Relaxed structures: C2/m HgCdO2(11-1) on P-1 Ca2V2O7(101)

2 cells of HgCdO2(11-1) on 1 of Ca2V2O7(101), with [112] along [010]; the film is strained by +4.5% and +3.7% in the plane and −4.4% along its normal. The learned potential PET-MAD placed the film on the substrate, for up to three pairs of terminations. DFT then relaxed up to 6 Å on each side of the interface, with the rest of the substrate held and the rest of the film rigid, and the same atoms of each slab alone.

The interface (16 Ca, 16 Cd, 16 Hg, 88 O and 16 V atoms), relaxed in r2SCAN+rVV10:
152
Lattice="6.9153 0 0 -0.3245 7.2178 0 0 0 60.48" pbc="T T F"
O 3.728 1.116 7.867
Ca 5.85 1.218 8.631
O 1.129 1.813 8.888
V 2.56 0.858 9.039
O 1.918 6.483 9.289
O 5.548 6.729 9.992
O 5.535 2.959 10.062
O 3.378 1.235 10.653
Ca 0.791 3.172 10.872
O 3.06 3.957 10.915
V 4.203 2.744 11.095
V 6.239 6.677 11.508
O 0.404 5.375 11.648
Ca 2.722 6.163 11.596
O 0.493 0.954 11.885
O 4.929 6.436 12.612
O 4.763 2.652 12.68
O 0.947 3.08 13.177
O 2.596 0.37 13.383
V 1.275 1.339 13.732
O 2.957 4.828 13.693
Ca 5.305 4.503 13.965
Ca 4.665 0.888 14.302
V 1.782 4.042 14.539
O 0.077 0.565 14.571
O 0.448 5.014 14.865
O 2.114 2.294 15.09
O 5.176 2.798 15.619
O 4.694 6.179 15.706
O 2.569 4.405 16.367
Ca -0.027 6.465 16.588
O 2.287 7.167 16.64
V 3.383 5.882 16.798
V 5.782 2.761 17.212
O -0.038 1.477 17.37
Ca 2.276 2.178 17.422
O 6.596 4.239 17.642
O 4.471 2.465 18.304
O 3.988 5.846 18.39
O 0.135 6.349 18.92
O 1.801 3.63 19.145
O 2.496 0.86 19.438
V 0.468 4.602 19.47
Ca 4.824 0.537 19.707
Ca 3.86 4.141 20.045
V 1.3 0.076 20.282
O 6.187 3.818 20.314
O -0.033 1.048 20.608
O 1.308 5.546 20.832
O 4.213 2.213 21.448
O 4.371 6.051 21.362
O 2.087 0.44 22.11
Ca 6.407 2.5 22.33
O 1.806 3.201 22.383
V 2.901 1.917 22.541
V 4.976 6.014 22.954
O 6.072 4.729 23.112
Ca 1.47 5.431 23.164
O 6.114 0.273 23.385
O 3.665 5.717 24.046
O 3.507 1.88 24.133
O 6.569 2.384 24.663
O 0.995 6.882 24.887
V -0.014 0.637 25.213
O 1.691 4.113 25.181
Ca 4.018 3.79 25.45
Ca 3.387 0.128 25.75
V 0.491 3.345 26.021
O 5.399 7.068 26.061
O 6.082 4.324 26.336
O 0.812 1.592 26.573
O 3.895 1.999 27.063
O 3.435 5.444 27.148
O 1.259 3.7 27.854
Ca 5.641 5.767 28.102
O 1.044 6.499 28.157
V 2.127 5.18 28.261
V 4.461 1.952 28.649
O 5.602 0.728 28.865
Ca 1.005 1.48 28.857
O 5.35 3.48 28.993
O 3.149 1.801 29.697
O 2.8 5.048 29.768
O 6.484 5.382 30.534
V 6.081 3.795 30.618
O 0.528 2.775 30.845
Ca 2.649 3.459 31.378
O 4.893 3.486 31.777
O 2.785 1.688 33.207
O 2.59 5.104 33.199
Hg 0.817 1.537 33.589
Hg 0.63 5.278 33.6
Cd 3.903 6.972 33.653
Cd 4.387 3.335 33.9
O 5.77 1.46 34.045
O 5.593 5.34 34.074
O 3.798 6.985 35.927
O 4.002 3.371 36.059
Cd 5.604 1.56 36.307
Hg 2.026 3.417 36.339
Cd 5.424 5.259 36.309
Hg 1.864 7.038 36.355
O 0.071 3.456 36.706
O -0.078 7.076 36.765
O 5.315 1.704 38.493
O 5.153 5.313 38.493
Hg 3.391 1.592 39.011
Cd -0.148 3.397 39.009
Hg 3.229 5.201 39.011
Cd -0.31 7.006 39.009
O 1.468 1.48 39.524
O 1.305 5.089 39.524
O 6.268 3.553 41.201
O 6.105 7.162 41.201
Cd 0.967 1.637 41.717
Hg 4.344 3.441 41.719
Cd 0.805 5.246 41.717
Hg 4.182 7.05 41.719
O 2.42 3.329 42.232
O 2.258 6.938 42.232
O 0.467 1.793 43.908
O 0.305 5.402 43.908
Hg 5.459 1.681 44.426
Cd 1.919 3.486 44.425
Hg 5.296 5.29 44.426
Cd 1.757 7.095 44.425
O 3.535 1.569 44.939
O 3.373 5.178 44.939
O 1.582 0.034 46.616
O 1.42 3.643 46.616
Cd 3.034 1.727 47.132
Hg 6.411 3.531 47.134
Cd 2.872 5.335 47.132
Hg 6.249 7.139 47.134
O 4.487 3.418 47.647
O 4.325 7.027 47.647
O 2.828 1.669 49.427
O 2.665 5.278 49.427
Hg 0.869 1.71 49.753
Hg 0.707 5.319 49.753
Cd 4.249 3.514 49.859
Cd 4.087 7.123 49.859
O 5.82 1.754 50.073
O 5.658 5.363 50.073
O 4.147 3.553 52.186
O 3.985 7.162 52.186
Cd 5.774 1.768 52.329
Cd 5.612 5.377 52.329
Hg 2.146 3.582 52.45
Hg 1.984 7.191 52.45
O 0.156 3.604 52.596
O -0.006 7.213 52.596

The strained slab of C2/m HgCdO2(11-1) alone (16 Cd, 16 Hg and 32 O atoms), relaxed in r2SCAN+rVV10:
64
Lattice="6.9153 0 0 -0.3245 7.2178 0 0 0 33.6" pbc="T T F"
O 2.725 1.522 7.321
O 2.563 5.131 7.321
Hg 0.734 1.545 7.452
Hg 0.572 5.154 7.452
Cd 4.03 3.357 7.56
Cd 3.868 6.966 7.56
O 5.643 1.573 7.688
O 5.481 5.182 7.688
O 3.997 3.374 9.816
O 3.834 6.983 9.816
Cd 5.561 1.613 10.03
Cd 5.399 5.222 10.03
Hg 2.027 3.424 10.125
Hg 1.864 7.033 10.125
O 0.059 3.463 10.434
O -0.104 7.072 10.434
O 5.317 1.708 12.227
O 5.155 5.317 12.227
Hg 3.393 1.596 12.745
Cd -0.146 3.401 12.743
Hg 3.231 5.205 12.745
Cd -0.308 7.01 12.743
O 1.47 1.484 13.258
O 1.308 5.093 13.258
O 6.27 3.557 14.934
O 6.108 7.166 14.934
Cd 0.969 1.641 15.451
Hg 4.346 3.445 15.452
Cd 0.807 5.25 15.451
Hg 4.184 7.054 15.452
O 2.422 3.333 15.965
O 2.26 6.942 15.965
O 0.469 1.797 17.642
O 0.307 5.406 17.642
Hg 5.461 1.685 18.16
Cd 1.921 3.49 18.158
Hg 5.298 5.294 18.16
Cd 1.759 7.099 18.158
O 3.537 1.573 18.673
O 3.375 5.182 18.673
O 1.584 0.038 20.35
O 1.422 3.647 20.35
Cd 3.036 1.731 20.866
Hg 6.413 3.535 20.867
Cd 2.874 5.34 20.866
Hg 6.251 7.144 20.867
O 4.489 3.422 21.381
O 4.327 7.031 21.381
O 2.83 1.673 23.161
O 2.667 5.282 23.161
Hg 0.871 1.714 23.487
Hg 0.709 5.323 23.487
Cd 4.251 3.518 23.593
Cd 4.089 7.127 23.593
O 5.822 1.758 23.806
O 5.66 5.367 23.806
O 4.149 3.557 25.92
O 3.987 7.166 25.92
Cd 5.776 1.772 26.062
Cd 5.614 5.381 26.062
Hg 2.148 3.586 26.183
Hg 1.986 7.195 26.183
O 0.158 3.608 26.33
O -0.004 7.217 26.33
